Relaxed structures from a DFT study of an N vacancy near the interface of Si3N4 on the polar faces of GaN

They can include metastable forms and reference structures, such as a clean host or a free molecule. Learned potentials proposed many of the starting structures, and made any amorphous part.

A periodic cell (Ga75H21N145Si50, charge -1), relaxed in r2SCAN:
291
Lattice="11.4786 0 0 -0.4415 11.4701 0 -0.2932 -0.2245 23.9293" pbc="T T T"
H 7.366 10.125 0.033
N 10.134 1.204 0.439
N 9.125 4.348 0.71
N 4.25 11.052 0.732
N 1.649 0.385 0.847
N 6.954 1.928 0.792
N 3.81 2.687 0.827
N 0.725 3.524 0.847
N 6.091 4.955 0.774
N -0.08 6.499 0.763
N 10.5 9.579 0.832
N 3.009 5.747 0.912
N 5.233 8.048 0.898
N 2.108 8.794 0.861
N 8.262 7.316 0.988
N 7.4 10.358 1.016
Ga 8.701 2.455 1.242
Ga 0.377 1.645 1.346
Ga 9.215 10.937 1.322
Ga 6.492 0.218 1.389
Ga 3.34 0.868 1.429
Ga 5.658 3.139 1.401
Ga 4.709 6.235 1.422
Ga 1.713 6.982 1.413
Ga 10.091 7.791 1.433
Ga 3.855 9.296 1.449
Ga 0.811 10.128 1.391
Ga 2.542 4.047 1.472
Ga 10.888 4.782 1.494
Ga 7.807 5.517 1.484
Ga 6.958 8.579 1.586
N 0.335 1.71 3.338
N 8.769 2.469 3.272
N 9.201 10.913 3.308
N 6.509 0.16 3.366
N 3.454 0.919 3.389
N 5.632 3.232 3.366
N 2.545 3.966 3.42
N 10.933 4.773 3.408
N 7.85 5.516 3.407
N 4.792 6.29 3.396
N 1.664 7.052 3.403
N 10.072 7.821 3.381
N 3.882 9.335 3.389
N 0.79 10.095 3.378
N 6.973 8.585 3.488
Ga 6.987 1.957 3.938
Ga 1.663 0.421 3.976
Ga 10.072 1.211 3.99
Ga 3.881 2.701 4.02
Ga 0.783 3.467 4.018
Ga 9.175 4.225 4.01
Ga 6.076 5 4.025
Ga 3.003 5.773 3.988
Ga -0.081 6.56 4.041
Ga 8.318 7.305 4.042
Ga 2.1 8.834 4.02
Ga 10.509 9.625 3.994
Ga 7.434 10.406 3.998
Ga 4.324 11.125 4.03
Ga 5.195 8.062 4.056
N 6.997 1.966 5.92
N 1.679 0.441 5.957
N 10.084 1.209 5.959
N 3.896 2.723 5.975
N 0.802 3.488 5.972
N 9.197 4.254 5.958
N 6.104 5.014 5.968
N 3.015 5.783 5.957
N -0.08 6.561 5.988
N 8.327 7.325 5.98
N 5.214 8.08 5.993
N 2.122 8.86 5.974
N 10.517 9.634 5.953
N 7.444 10.4 5.956
N 4.336 11.141 5.982
Ga 6.549 0.193 6.589
Ga 3.44 0.945 6.607
Ga 0.372 1.711 6.625
Ga 8.75 2.471 6.589
Ga 5.668 3.224 6.585
Ga 2.572 4.003 6.6
Ga 10.969 4.767 6.599
Ga 7.871 5.535 6.575
Ga 4.776 6.284 6.598
Ga 1.705 7.068 6.588
Ga 10.092 7.863 6.606
Ga 6.992 8.614 6.575
Ga 3.886 9.358 6.606
Ga 0.802 10.137 6.616
Ga 9.205 10.899 6.61
N 8.763 2.494 8.541
N 5.677 3.232 8.538
N 7.884 5.562 8.511
N 4.798 6.285 8.544
N 1.723 7.084 8.53
N 7.004 8.627 8.52
N 3.901 9.354 8.546
N 6.553 0.192 8.554
N 3.451 0.958 8.563
N 0.392 1.723 8.597
N 2.584 4.012 8.558
N 10.996 4.784 8.551
N 10.112 7.902 8.555
N 0.821 10.145 8.587
N 9.217 10.909 8.571
Ga 9.21 4.299 9.134
Ga -0.048 6.599 9.132
Ga 8.34 7.352 9.122
Ga 5.245 8.08 9.133
Ga 10.09 1.227 9.196
Ga 7.002 1.975 9.186
Ga 3.908 2.741 9.199
Ga 0.839 3.51 9.238
Ga 6.135 5.013 9.158
Ga 3.022 5.799 9.185
Ga 2.142 8.857 9.207
Ga 7.449 10.397 9.186
Ga 4.327 11.14 9.168
Ga 1.714 0.44 9.272
Ga 10.55 9.679 9.277
N 8.366 7.384 11.037
N 10.078 1.259 11.133
N 3.921 2.754 11.146
N 9.218 4.356 11.058
N 6.161 4.992 11.109
N 3.029 5.814 11.125
N -0.04 6.647 11.051
N 5.277 8.057 11.068
N 4.301 11.105 11.103
N 1.734 0.44 11.246
N 7.018 1.97 11.152
N 0.848 3.537 11.234
N 2.17 8.844 11.158
N 7.451 10.406 11.156
N 10.57 9.755 11.306
Ga 6.497 0.167 11.712
Ga 8.794 2.583 11.706
Ga 10.985 4.883 11.655
Ga 7.89 5.636 11.728
Ga 4.817 6.266 11.695
Ga 10.113 7.909 11.73
Ga 7.029 8.599 11.704
Ga 3.959 9.294 11.726
Ga 0.37 1.721 11.843
Ga 5.686 3.22 11.761
Ga 1.7 7.063 11.793
Ga 3.505 0.97 11.854
Ga 2.638 4.056 11.885
Ga 9.149 11.017 11.867
Ga 0.949 10.117 11.981
H 3.761 1.121 13.425
H 0.216 1.521 13.376
N 6.145 0.025 13.547
N 8.975 2.993 13.556
N 10.835 5.243 13.584
N 8.12 5.807 13.643
N 5.053 6.136 13.588
N 10.038 7.856 13.63
N 7.039 8.312 13.598
N 3.03 4.27 13.733
N 1.444 7.17 13.709
N 4.108 8.722 13.706
N 5.635 3.147 13.838
N 9.073 0.032 13.925
N 1.588 9.862 13.904
H 6.612 3.387 14.044
H 0.027 4.574 14.006
Si 9.198 4.612 14.092
H 4.317 9.661 14.085
Si 8.453 7.446 14.17
Si 5.544 7.642 14.182
Si 4.621 4.663 14.326
Si -0.166 6.882 14.261
H 0.467 2.676 14.435
Si 2.425 8.391 14.428
H 9.369 11.004 14.481
Si 5.646 1.357 14.579
Si 7.012 11.204 14.61
Si 8.882 1.755 14.718
N 0.599 3.437 15.104
Si 2.236 3.907 15.186
Si 0.905 10.668 15.182
N 7.302 1.401 15.277
N 1.535 0.873 15.446
N 10.693 10.686 15.672
N 3.423 2.753 15.795
N 9.278 4.386 15.762
N 4.695 0.486 15.89
N 10.146 1.901 15.901
N 5.751 7.68 15.89
N 8.541 7.857 15.894
N 6.664 10.201 15.92
N -0.296 6.86 16.017
N 4.789 4.838 16.053
N 2.862 8.119 16.099
Si 10.697 3.523 16.182
N 2.059 5.288 16.235
Si -0.072 0.851 16.269
Si 3.035 1.209 16.255
H 9.106 5.185 16.356
Si 7.102 8.609 16.447
N 1.356 10.136 16.793
Si 9.905 7.614 16.944
Si 4.422 7.967 16.866
Si 5.338 10.907 16.899
Si 4.567 3.358 16.953
H 6.47 2.109 17.053
Si 3.504 5.416 17.127
Si 0.686 5.829 17.113
Si -0.279 10.251 17.294
Si 2.581 9.269 17.466
N 4.315 9.621 17.48
N -0.277 4.287 17.601
N 5.726 2.394 17.695
H 7.055 6.129 17.808
N 2.578 1.432 17.89
N -0.094 0.367 17.984
N 4.084 6.729 18.038
N 10.445 8.942 17.977
N 3.507 4.04 18.142
N 6.888 0.164 18.16
N 9.614 6.543 18.231
N 7.136 8.803 18.154
H 2.079 0.679 18.339
H 8.771 2.29 18.822
Si 2.664 2.805 18.925
Si 8.1 6.082 18.85
Si 7.4 10.406 18.879
Si 10.171 4.017 19.044
Si 5.927 1.324 19.13
N 9.752 2.316 19.079
Si 1.439 7.161 19.146
N 2.054 8.836 19.075
Si 10.401 0.756 19.392
N 8.437 4.5 19.393
N 9.005 10.744 19.463
Si 10.746 6.766 19.628
Si 6.525 8.151 19.709
Si 10.122 9.365 19.667
Si 4.212 6.36 19.782
N 4.997 -0.02 19.906
N 1.326 3.119 20.003
N -0.429 5.132 20.049
N 3.833 2.325 20.073
N 2.424 5.986 20.103
N 5.369 4.965 20.16
N 4.895 7.977 20.207
N 6.414 2.547 20.33
N 7.504 6.889 20.274
N 6.666 9.784 20.307
N 2.14 0.332 20.446
Si 7.119 4.122 20.425
N 9.823 7.926 20.474
N 0.011 9.928 20.524
Si 1.721 10.013 20.462
Si 3.765 0.754 20.744
Si 4.89 3.408 20.732
Si 1.156 4.794 20.689
Si 4.783 9.772 20.746
Si 1.143 1.632 21.031
N 10.998 0.964 21.122
H -0.301 10.728 21.085
N 3.135 9.883 21.543
Si 8.636 7.416 21.573
Si 7.204 10.124 21.935
H 0.007 8.431 22.028
N 8.344 0.311 22.125
N 7.319 4.319 22.181
N 0.544 7.633 22.331
N 4.035 0.936 22.436
N 4.489 3.638 22.399
N 0.726 4.905 22.396
N 9.465 6.032 22.449
N 8.061 8.753 22.431
N 5.483 10.179 22.362
H 7.551 0.867 22.469
Si 9.796 1.27 22.483
N 1.656 2.323 22.537
N 10.091 3.047 22.522
H 5.447 6.123 22.595
Si 8.921 4.397 22.863
Si -0.261 6.315 22.874
Si 3.991 10.814 22.901
Si 3.399 2.402 23.03
Si 0.358 3.388 23.045
Si 5.751 4.721 22.951
H 10.181 9.293 23.741
H 4.999 7.864 23.808
H 1.697 8.442 23.76
H 7.931 7.242 23.907

A periodic cell (Ga75H21N145Si50, charge +1), relaxed in r2SCAN:
291
Lattice="11.4786 0 0 -0.4415 11.4701 0 -0.2932 -0.2245 23.9293" pbc="T T T"
H 7.335 10.415 0.023
N 10.193 1.235 0.432
N 0.043 6.619 0.614
N 9.205 4.41 0.683
N 6.146 4.979 0.75
N 7.008 1.955 0.782
N 3.864 2.727 0.847
N 0.784 3.579 0.838
N 3.078 5.799 0.848
N 2.219 8.889 0.843
N 10.583 9.639 0.792
N 1.734 0.448 0.853
N 8.333 7.366 0.906
N 5.297 8.1 0.886
N 4.422 11.176 0.916
N 7.479 10.424 1.021
Ga 8.764 2.511 1.243
Ga 9.295 10.98 1.341
Ga 0.438 1.691 1.362
Ga 5.719 3.179 1.426
Ga 10.967 4.875 1.448
Ga 4.773 6.277 1.41
Ga 1.815 7.057 1.383
Ga 10.157 7.851 1.376
Ga 0.882 10.198 1.4
Ga 3.389 0.941 1.52
Ga 2.601 4.116 1.473
Ga 7.864 5.571 1.452
Ga 7.036 8.629 1.545
Ga 3.961 9.358 1.503
Ga 6.662 0.307 1.6
N 0.375 1.752 3.335
N 8.81 2.513 3.26
N 10.122 7.859 3.323
N 9.251 10.949 3.31
N 3.495 0.966 3.442
N 5.677 3.267 3.373
N 2.59 4.017 3.407
N 10.984 4.837 3.356
N 7.891 5.56 3.368
N 4.834 6.33 3.375
N 1.715 7.105 3.357
N 7.027 8.627 3.449
N 3.937 9.385 3.415
N 0.839 10.137 3.367
N 6.582 0.214 3.489
Ga 1.694 0.462 4.01
Ga 10.111 1.252 4
Ga 7.041 2.028 4.011
Ga 3.92 2.756 4.05
Ga 0.822 3.518 4.008
Ga 9.225 4.278 3.986
Ga 6.119 5.045 4.021
Ga 3.044 5.822 3.992
Ga -0.032 6.612 4.023
Ga 8.367 7.343 4.021
Ga 2.146 8.877 4.029
Ga 10.559 9.656 3.991
Ga 7.501 10.421 4.046
Ga 5.254 8.096 4.057
Ga 4.365 11.169 4.085
N 9.22 4.281 5.931
N 3.031 5.814 5.947
N 10.541 9.657 5.941
N 1.695 0.468 5.97
N 10.101 1.234 5.958
N 7.018 2.004 5.958
N 3.912 2.756 5.988
N 0.819 3.517 5.955
N 6.121 5.041 5.956
N -0.058 6.591 5.962
N 8.35 7.351 5.955
N 5.237 8.104 5.985
N 2.141 8.886 5.97
N 7.47 10.417 5.979
N 4.353 11.17 6.014
Ga 6.571 0.216 6.613
Ga 3.453 0.977 6.633
Ga 0.386 1.741 6.634
Ga 8.776 2.503 6.603
Ga 5.679 3.259 6.609
Ga 2.582 4.034 6.608
Ga 10.986 4.796 6.59
Ga 7.89 5.559 6.564
Ga 4.792 6.309 6.599
Ga 1.72 7.095 6.594
Ga 10.11 7.886 6.601
Ga 7.012 8.628 6.586
Ga 3.905 9.378 6.617
Ga 0.819 10.16 6.628
Ga 9.231 10.921 6.622
N 8.756 2.501 8.546
N 10.987 4.793 8.536
N 7.875 5.569 8.495
N 4.785 6.293 8.54
N 1.714 7.093 8.529
N 10.104 7.911 8.545
N 6.992 8.632 8.52
N 3.891 9.363 8.548
N 6.545 0.201 8.565
N 3.443 0.976 8.581
N 0.385 1.732 8.6
N 5.662 3.243 8.551
N 2.572 4.023 8.559
N 0.815 10.157 8.591
N 9.213 10.916 8.573
Ga 9.2 4.306 9.126
Ga -0.06 6.605 9.127
Ga 8.329 7.358 9.114
Ga 5.228 8.086 9.136
Ga 10.083 1.232 9.203
Ga 6.988 1.984 9.196
Ga 3.892 2.758 9.224
Ga 0.827 3.519 9.241
Ga 6.124 5.024 9.157
Ga 3.009 5.804 9.193
Ga 2.131 8.864 9.214
Ga 7.44 10.402 9.188
Ga 4.314 11.147 9.176
Ga 1.705 0.45 9.287
Ga 10.543 9.686 9.281
N 9.18 4.34 11.045
N -0.079 6.634 11.042
N 8.325 7.379 11.023
N 10.049 1.243 11.138
N 6.126 4.988 11.103
N 2.989 5.799 11.134
N 5.226 8.047 11.066
N 4.26 11.097 11.109
N 6.975 1.961 11.161
N 3.88 2.763 11.177
N 0.81 3.527 11.233
N 2.132 8.834 11.162
N 7.413 10.396 11.151
N 1.708 0.434 11.269
N 10.541 9.748 11.305
Ga 10.941 4.867 11.639
Ga 6.459 0.154 11.716
Ga 8.757 2.565 11.693
Ga 7.854 5.625 11.703
Ga 4.779 6.252 11.692
Ga 10.072 7.903 11.705
Ga 6.977 8.589 11.687
Ga 3.915 9.284 11.739
Ga 5.654 3.224 11.778
Ga 1.658 7.051 11.786
Ga 3.481 0.969 11.859
Ga 0.335 1.713 11.851
Ga 2.579 4.055 11.92
Ga 9.108 10.999 11.864
Ga 0.915 10.103 11.991
H 0.185 1.515 13.387
N 6.054 -0.031 13.542
H 3.791 1.143 13.454
N 8.912 2.946 13.543
N 10.759 5.194 13.564
N 8.05 5.776 13.619
N 4.975 6.094 13.588
N 9.963 7.823 13.596
N 6.947 8.281 13.572
N 1.372 7.12 13.701
N 4.034 8.672 13.725
N 2.903 4.265 13.801
N 8.973 -0.016 13.926
N 5.537 3.135 13.863
N 1.554 9.81 13.922
H -0.049 4.534 13.991
H 6.505 3.381 14.105
Si 9.115 4.571 14.068
Si 8.367 7.421 14.115
H 4.236 9.611 14.104
Si -0.25 6.834 14.21
Si 5.466 7.601 14.175
Si 4.51 4.645 14.342
H 0.403 2.656 14.419
Si 2.359 8.317 14.442
Si 5.528 1.311 14.549
H 9.275 10.96 14.471
Si 6.907 11.165 14.617
Si 8.777 1.702 14.694
N 0.5 3.382 15.136
Si 0.874 10.598 15.204
N 7.196 1.366 15.263
Si 2.121 3.893 15.267
N 1.482 0.806 15.486
N 10.641 10.63 15.633
N 9.164 4.318 15.734
N 8.427 7.873 15.818
N 4.593 0.443 15.901
N 10.038 1.805 15.898
N 3.32 2.74 15.87
N -0.429 6.783 15.948
N 5.668 7.633 15.888
N 6.532 10.169 15.932
Si 10.557 3.424 16.149
N 4.653 4.839 16.072
N 2.774 7.971 16.126
Si -0.146 0.786 16.243
Si 2.973 1.17 16.277
H 9.007 5.098 16.359
N 1.884 5.237 16.413
Si 6.999 8.584 16.423
Si 9.764 7.566 16.825
N 1.272 10.007 16.822
Si 4.347 7.9 16.877
Si 5.186 10.832 16.908
Si 4.508 3.358 16.97
H 6.381 2.053 17.055
Si 0.39 5.735 17.123
Si 3.387 5.396 17.182
Si -0.372 10.166 17.239
Si 2.423 9.06 17.54
N 4.175 9.529 17.518
N 11.038 4.144 17.591
N 5.661 2.37 17.711
N 2.526 1.343 17.93
H 6.829 5.992 17.901
N 10.326 8.858 17.886
N -0.156 0.281 17.971
N 9.4 6.415 18.021
N 4.053 6.671 18.079
N 7.065 8.759 18.139
N 6.729 0.096 18.189
N 3.481 4.023 18.226
H 1.852 0.669 18.265
H 8.798 2.177 18.656
Si 7.989 5.971 18.813
Si 2.689 2.716 18.929
Si 7.304 10.36 18.865
Si 5.813 1.285 19.149
Si 10.132 3.892 19.072
Si 10.776 6.543 19.127
N 9.687 2.203 19.153
N 1.848 8.707 19.164
Si 10.356 0.651 19.393
N 8.437 4.423 19.395
N 8.937 10.648 19.438
Si 10.081 9.255 19.573
Si 6.551 8.103 19.707
Si 4.317 6.241 19.769
N 3.96 2.19 19.999
N -0.379 5.064 19.976
N 4.465 11.244 20.018
N 1.423 3.071 20.051
N 5.462 4.863 20.151
N 7.586 6.876 20.244
N 10.07 7.696 20.234
N 4.945 7.85 20.25
N 6.614 9.727 20.324
Si 1.586 10.051 20.324
N 6.449 2.427 20.379
Si 7.172 3.994 20.445
N 2.616 6.045 20.421
N -0.11 9.941 20.486
N 2.151 0.291 20.555
Si 1.206 4.757 20.643
Si 4.945 3.329 20.735
Si 2.123 7.707 20.75
Si 3.776 0.691 20.786
Si 4.688 9.611 20.788
N 11 0.939 21.13
Si 1.138 1.601 21.076
H -0.444 10.725 21.056
N 2.879 9.27 21.345
Si 8.839 7.348 21.401
H 0.22 8.353 21.846
N 0.771 7.496 21.913
Si 7.335 10.057 21.865
N 8.381 0.26 22.125
N 7.386 4.284 22.18
N 8.353 8.762 22.226
H 7.564 0.852 22.299
N 0.804 4.857 22.343
N 4.527 3.574 22.387
N 9.605 6.016 22.363
N 5.49 10.068 22.41
N 4.066 0.878 22.479
Si 9.827 1.255 22.499
N 10.149 3.041 22.509
H 5.467 6.079 22.533
N 1.691 2.285 22.565
Si -0.136 6.251 22.749
Si 8.998 4.399 22.839
Si 5.797 4.697 22.932
Si 0.402 3.371 23.048
Si 3.413 2.397 23.07
Si 4.436 11.089 23.202
H 1.961 8.664 23.748
H 10.207 9.398 23.7
H 8.01 7.27 23.821
H 5.029 7.934 23.796

A periodic cell (Ga75H21N145Si50, charge +2, net moment 1 μB), relaxed in r2SCAN:
291
Lattice="11.4786 0 0 -0.4415 11.4701 0 -0.2932 -0.2245 23.9293" pbc="T T T"
H 7.252 10.291 0.021
N 10.168 1.233 0.441
N 0.024 6.621 0.589
N 9.177 4.407 0.689
N 6.988 1.971 0.783
N 3.845 2.727 0.838
N 0.754 3.585 0.84
N 6.128 4.992 0.763
N 2.172 8.858 0.82
N 10.536 9.638 0.771
N 4.299 11.096 0.773
N 3.057 5.784 0.852
N 8.301 7.36 0.929
N 5.264 8.085 0.89
N 1.681 0.464 1.016
N 7.42 10.406 1.009
Ga 8.722 2.512 1.26
Ga 9.227 10.976 1.324
Ga 6.545 0.28 1.45
Ga 0.324 1.765 1.399
Ga 5.707 3.19 1.416
Ga 10.934 4.885 1.444
Ga 4.75 6.27 1.42
Ga 1.787 7.025 1.386
Ga 10.12 7.839 1.368
Ga 0.824 10.106 1.396
Ga 3.47 0.94 1.488
Ga 2.585 4.102 1.474
Ga 7.841 5.568 1.467
Ga 3.925 9.339 1.493
Ga 6.996 8.617 1.566
N 0.361 1.745 3.341
N 8.799 2.51 3.268
N 10.109 7.857 3.318
N 0.821 10.145 3.34
N 9.224 10.946 3.295
N 6.535 0.204 3.396
N 3.473 0.955 3.409
N 5.658 3.267 3.368
N 2.572 4.01 3.408
N 10.967 4.835 3.354
N 7.877 5.556 3.382
N 4.815 6.323 3.383
N 1.695 7.1 3.358
N 3.912 9.372 3.407
N 7.004 8.618 3.465
Ga 1.686 0.462 4.019
Ga 10.082 1.24 4.006
Ga 7.014 2.002 3.971
Ga 3.908 2.754 4.042
Ga 0.809 3.527 4.017
Ga 9.208 4.273 3.996
Ga 6.105 5.039 4.028
Ga 3.03 5.816 3.998
Ga -0.051 6.609 4.029
Ga 8.351 7.34 4.027
Ga 2.134 8.867 4.028
Ga 10.525 9.655 3.984
Ga 7.456 10.431 4.013
Ga 5.233 8.087 4.064
Ga 4.356 11.156 4.067
N 7.012 1.992 5.933
N 9.218 4.279 5.94
N 10.539 9.655 5.933
N 1.693 0.463 5.966
N 10.099 1.229 5.957
N 3.907 2.748 5.981
N 0.814 3.513 5.96
N 6.119 5.038 5.964
N 3.026 5.811 5.953
N -0.061 6.588 5.968
N 8.348 7.35 5.961
N 5.23 8.101 5.991
N 2.132 8.885 5.967
N 7.46 10.42 5.958
N 4.347 11.166 6
Ga 6.567 0.214 6.606
Ga 3.454 0.972 6.633
Ga 0.383 1.737 6.638
Ga 8.766 2.498 6.596
Ga 5.681 3.25 6.6
Ga 2.582 4.029 6.61
Ga 10.982 4.795 6.6
Ga 7.888 5.559 6.572
Ga 4.79 6.305 6.607
Ga 1.716 7.092 6.6
Ga 10.107 7.883 6.607
Ga 7.008 8.629 6.582
Ga 3.9 9.375 6.618
Ga 0.814 10.156 6.635
Ga 9.221 10.916 6.615
N 8.766 2.499 8.544
N 5.675 3.24 8.548
N 10.999 4.794 8.548
N 7.888 5.569 8.506
N 1.725 7.094 8.538
N 7.004 8.629 8.521
N 6.555 0.197 8.562
N 3.452 0.971 8.581
N 0.397 1.729 8.603
N 2.584 4.021 8.563
N 4.797 6.293 8.55
N 10.117 7.91 8.553
N 3.9 9.36 8.552
N 0.826 10.155 8.599
N 9.223 10.912 8.57
Ga 9.211 4.304 9.133
Ga -0.047 6.606 9.141
Ga 8.342 7.358 9.125
Ga 5.244 8.086 9.145
Ga 10.093 1.229 9.199
Ga 6.999 1.98 9.194
Ga 3.906 2.755 9.22
Ga 0.839 3.518 9.243
Ga 6.137 5.021 9.161
Ga 3.022 5.804 9.198
Ga 2.144 8.864 9.226
Ga 7.451 10.398 9.187
Ga 4.326 11.144 9.175
Ga 1.717 0.448 9.293
Ga 10.554 9.684 9.286
N 8.356 7.378 11.042
N 10.074 1.24 11.137
N 9.206 4.341 11.059
N 6.152 4.987 11.111
N 3.016 5.8 11.143
N -0.049 6.638 11.063
N 5.259 8.049 11.082
N 4.284 11.095 11.11
N 7.001 1.957 11.163
N 3.907 2.759 11.177
N 0.832 3.528 11.24
N 2.159 8.836 11.183
N 7.44 10.39 11.152
N 1.734 0.434 11.286
N 10.567 9.745 11.32
Ga 10.968 4.869 11.645
Ga 6.488 0.147 11.71
Ga 8.783 2.561 11.693
Ga 7.879 5.625 11.716
Ga 4.807 6.252 11.702
Ga 10.1 7.903 11.725
Ga 7.011 8.588 11.71
Ga 5.682 3.221 11.779
Ga 1.693 7.053 11.802
Ga 3.947 9.285 11.752
Ga 3.513 0.968 11.854
Ga 0.356 1.714 11.855
Ga 2.607 4.052 11.909
Ga 9.134 10.996 11.861
Ga 0.94 10.104 12.009
H 0.208 1.53 13.395
N 6.086 -0.071 13.534
H 3.876 1.144 13.463
N 8.963 2.935 13.55
N 10.806 5.202 13.594
N 8.098 5.775 13.639
N 5.011 6.093 13.601
N 10.016 7.825 13.636
N 7.004 8.276 13.607
N 1.43 7.118 13.733
N 2.943 4.247 13.793
N 4.08 8.671 13.751
N 9.016 -0.036 13.923
N 5.573 3.128 13.858
H 0.003 4.536 13.992
N 1.586 9.802 13.963
H 6.541 3.364 14.105
Si 9.154 4.559 14.073
H 4.291 9.613 14.119
Si -0.189 6.845 14.221
Si 8.421 7.414 14.157
Si 5.513 7.595 14.196
Si 4.555 4.635 14.342
H 0.409 2.654 14.412
Si 5.542 1.28 14.527
Si 2.412 8.329 14.474
H 9.309 10.935 14.467
Si 6.943 11.139 14.605
Si 8.805 1.677 14.684
N 7.223 1.345 15.237
N 0.533 3.358 15.155
Si 2.18 3.825 15.243
Si 0.914 10.576 15.257
N 1.511 0.789 15.499
N 9.197 4.298 15.743
N 10.693 10.585 15.713
N 3.369 2.696 15.846
N 4.643 0.412 15.905
N 10.062 1.764 15.901
N 5.721 7.621 15.912
N 8.504 7.85 15.88
N 6.595 10.153 15.934
N -0.359 6.795 16.016
Si 10.567 3.37 16.147
N 4.686 4.816 16.076
N 2.816 8.015 16.172
Si -0.111 0.762 16.271
Si 3.016 1.135 16.287
H 9.014 5.073 16.364
N 1.94 5.214 16.371
Si 7.057 8.574 16.448
Si 0.4 5.554 16.935
Si 9.841 7.605 16.922
Si 4.396 7.904 16.893
N 1.351 10.047 16.91
Si 5.278 10.846 16.919
H 6.407 2.039 17.03
Si 4.531 3.325 16.971
Si 3.439 5.381 17.187
Si -0.294 10.193 17.335
N 11.059 4.14 17.585
Si 2.543 9.14 17.606
N 4.273 9.543 17.552
N 5.695 2.348 17.7
H 6.986 6.069 17.81
N 2.59 1.337 17.933
N -0.122 0.315 18.012
N 10.436 8.873 18.001
N 9.555 6.454 18.134
N 4.059 6.682 18.087
N 6.866 0.113 18.171
N 3.479 3.993 18.186
N 7.123 8.757 18.161
H 2.046 0.599 18.353
H 8.723 2.178 18.792
Si 8.054 6.03 18.825
Si 2.675 2.716 18.934
Si 7.387 10.358 18.88
Si 5.93 1.283 19.137
N 9.68 2.226 19.132
Si 10.088 3.911 19.076
N 2.059 8.813 19.338
Si 10.378 0.69 19.415
N 8.415 4.456 19.381
Si 10.76 6.642 19.414
N 8.999 10.672 19.496
Si 6.521 8.12 19.72
Si 10.134 9.314 19.688
Si 4.26 6.308 19.799
N 4.996 -0.058 19.952
N 1.317 3.022 19.993
N -0.418 5.043 19.979
N 3.828 2.303 20.114
Si 1.49 7.333 20.113
N 5.405 4.928 20.158
N 2.471 5.903 20.21
N 6.415 2.507 20.344
N 7.531 6.867 20.257
N 4.901 7.93 20.258
N 6.657 9.75 20.321
Si 7.121 4.076 20.434
N 9.916 7.802 20.375
N 2.156 0.329 20.508
Si 1.162 4.657 20.617
N -0.007 9.903 20.638
Si 1.728 10.08 20.58
Si 4.903 3.383 20.741
Si 3.792 0.748 20.791
Si 4.801 9.745 20.793
N 10.996 0.929 21.144
Si 1.133 1.592 21.062
H -0.366 10.721 21.15
Si 8.71 7.375 21.498
H 0.18 8.3 21.748
N 3.148 9.879 21.66
N 0.735 7.441 21.783
Si 7.268 10.093 21.924
N 8.366 0.289 22.146
N 7.355 4.326 22.175
N 0.775 4.826 22.324
N 8.207 8.747 22.349
N 4.512 3.646 22.404
N 9.566 6.013 22.367
N 5.537 10.147 22.403
H 7.564 0.827 22.498
N 4.074 0.939 22.475
Si 9.8 1.263 22.491
N 10.114 3.037 22.513
N 1.656 2.257 22.58
H 5.476 6.134 22.566
Si -0.163 6.228 22.721
Si 8.96 4.398 22.845
Si 5.778 4.739 22.945
Si 4.063 10.827 22.949
Si 3.443 2.413 23.046
Si 0.367 3.352 23.045
H 1.929 8.595 23.727
H 10.141 9.379 23.681
H 7.95 7.298 23.849
H 5.014 7.912 23.8
